Relaxed surfaces of Mo3Ru (Pm-3n)

Miller indices refer to the conventional cell with roughly a = 5.0 Å. A slab's termination, or an adsorbate's site, needn't be the most stable one. Unless it was free, the lattice is the bulk crystal's, which may come from another functional.

A (100) slab (12 Mo and 4 Ru atoms), relaxed in RPBE with the first 9 atoms held:
16
Lattice="5.0017 0 0 0 5.0017 0 0 0 23.333" pbc="T T F"
Mo 0 2.501 6.204
Ru 0 0 7.205
Mo 2.501 1.235 7.356
Mo 2.501 3.767 7.356
Mo 0 2.501 8.541
Mo 1.25 0 9.791
Mo 3.751 0 9.791
Ru 2.501 2.501 9.791
Mo 0 2.501 11.042
Ru 0 0 12.246
Mo 2.501 1.241 12.24
Mo 2.501 3.761 12.24
Mo 0 2.501 13.675
Mo 1.228 0 14.572
Mo 3.774 0 14.572
Ru 2.501 2.501 14.638

A (100) slab (12 Mo and 4 Ru atoms), relaxed in RPBE with the first 11 atoms held:
16
Lattice="5.0017 0 0 0 5.0017 0 0 0 23.333" pbc="T T F"
Mo 1.227 0 6.222
Mo 3.775 0 6.222
Ru 2.501 2.501 6.154
Mo 0 2.501 7.131
Ru 0 0 8.541
Mo 2.501 1.25 8.541
Mo 2.501 3.751 8.541
Mo 0 2.501 9.791
Mo 1.25 0 11.042
Mo 3.751 0 11.042
Ru 2.501 2.501 11.042
Mo 0 2.501 12.306
Mo 2.501 1.235 13.479
Mo 2.501 3.767 13.479
Ru 0 0 13.633
Mo 0 2.501 14.64

A (100) slab with H added as an adsorbate (1 H, 12 Mo and 4 Ru atoms), relaxed in RPBE with the first 9 atoms held:
17
Lattice="5.0017 0 0 0 5.0017 0 0 0 23.333" pbc="T T F"
Mo 0 2.501 6.204
Ru 0 0 7.205
Mo 2.501 1.235 7.356
Mo 2.501 3.767 7.356
Mo 0 2.501 8.541
Mo 1.25 0 9.791
Mo 3.751 0 9.791
Ru 2.501 2.501 9.791
Mo 0 2.501 11.042
Ru 0.025 0.004 12.202
Mo 2.514 3.785 12.249
Mo 2.501 1.274 12.277
Mo 4.884 2.457 13.655
Mo 1.216 4.948 14.587
Mo 3.794 4.961 14.572
Ru 2.312 2.493 14.68
H 2.504 0.956 15.783

A (100) slab with H added as an adsorbate (1 H, 12 Mo and 4 Ru atoms), relaxed in RPBE with the first 9 atoms held:
17
Lattice="5.0017 0 0 0 5.0017 0 0 0 23.333" pbc="T T F"
Mo 0 2.501 6.204
Ru 0 0 7.205
Mo 2.501 1.235 7.356
Mo 2.501 3.767 7.356
Mo 0 2.501 8.541
Mo 1.25 0 9.791
Mo 3.751 0 9.791
Ru 2.501 2.501 9.791
Mo 0 2.501 11.042
Mo 2.501 1.239 12.209
Mo 2.501 3.759 12.207
Ru 0 4.999 12.351
Mo 0 2.5 13.625
Ru 2.501 2.512 14.557
Mo 1.249 0.003 14.654
Mo 3.753 0.003 14.654
H 0 0.033 16.089

A (100) slab with H added as an adsorbate (1 H, 12 Mo and 4 Ru atoms), relaxed in RPBE with the first 11 atoms held:
17
Lattice="5.0017 0 0 0 5.0017 0 0 0 23.333" pbc="T T F"
Mo 1.227 0 6.222
Mo 3.775 0 6.222
Ru 2.501 2.501 6.154
Mo 0 2.501 7.131
Ru 0 0 8.541
Mo 2.501 1.25 8.541
Mo 2.501 3.751 8.541
Mo 0 2.501 9.791
Mo 1.25 0 11.042
Mo 3.751 0 11.042
Ru 2.501 2.501 11.042
Mo 0.008 2.5 12.295
Mo 2.521 1.219 13.498
Mo 2.52 3.784 13.497
Ru 0.048 5.001 13.572
Mo 4.978 2.501 14.622
H 2.952 2.5 14.964

A (100) slab with H added as an adsorbate (1 H, 12 Mo and 4 Ru atoms), relaxed in RPBE with the first 11 atoms held:
17
Lattice="5.0017 0 0 0 5.0017 0 0 0 23.333" pbc="T T F"
Mo 1.227 0 6.222
Mo 3.775 0 6.222
Ru 2.501 2.501 6.154
Mo 0 2.501 7.131
Ru 0 0 8.541
Mo 2.501 1.25 8.541
Mo 2.501 3.751 8.541
Mo 0 2.501 9.791
Mo 1.25 0 11.042
Mo 3.751 0 11.042
Ru 2.501 2.501 11.042
Mo 0 2.501 12.343
Mo 2.501 1.252 13.433
Mo 2.501 3.749 13.433
Ru 0 0 13.744
Mo 0 2.501 14.676
H 0 0 15.422

A (100) slab with OH added as an adsorbate (1 H, 12 Mo, 1 O and 4 Ru atoms), relaxed in RPBE with the first 9 atoms held:
18
Lattice="5.0017 0 0 0 5.0017 0 0 0 23.333" pbc="T T F"
Mo 0 2.501 6.204
Ru 0 0 7.205
Mo 2.501 1.235 7.356
Mo 2.501 3.767 7.356
Mo 0 2.501 8.541
Mo 1.25 0 9.791
Mo 3.751 0 9.791
Ru 2.501 2.501 9.791
Mo 0 2.501 11.042
Mo 2.501 1.237 12.213
Mo 2.501 3.774 12.235
Ru 0 0.009 12.364
Mo 0 2.493 13.58
Ru 2.501 2.445 14.525
Mo 1.265 4.987 14.719
Mo 3.737 4.987 14.719
O 0 4.885 16.431
H 0 4.052 16.933

A (100) slab with OH added as an adsorbate (1 H, 12 Mo, 1 O and 4 Ru atoms), relaxed in RPBE with the first 9 atoms held:
18
Lattice="5.0017 0 0 0 5.0017 0 0 0 23.333" pbc="T T F"
Mo 0 2.501 6.204
Ru 0 0 7.205
Mo 2.501 1.235 7.356
Mo 2.501 3.767 7.356
Mo 0 2.501 8.541
Mo 1.25 0 9.791
Mo 3.751 0 9.791
Ru 2.501 2.501 9.791
Mo 0 2.501 11.042
Ru 4.898 0 12.237
Mo 2.509 1.238 12.253
Mo 2.509 3.764 12.253
Mo 4.847 2.501 13.637
Mo 1.18 0 14.415
Ru 2.446 2.501 14.56
Mo 3.726 0 15.07
O 3.829 0 16.973
H 3.025 0 17.522
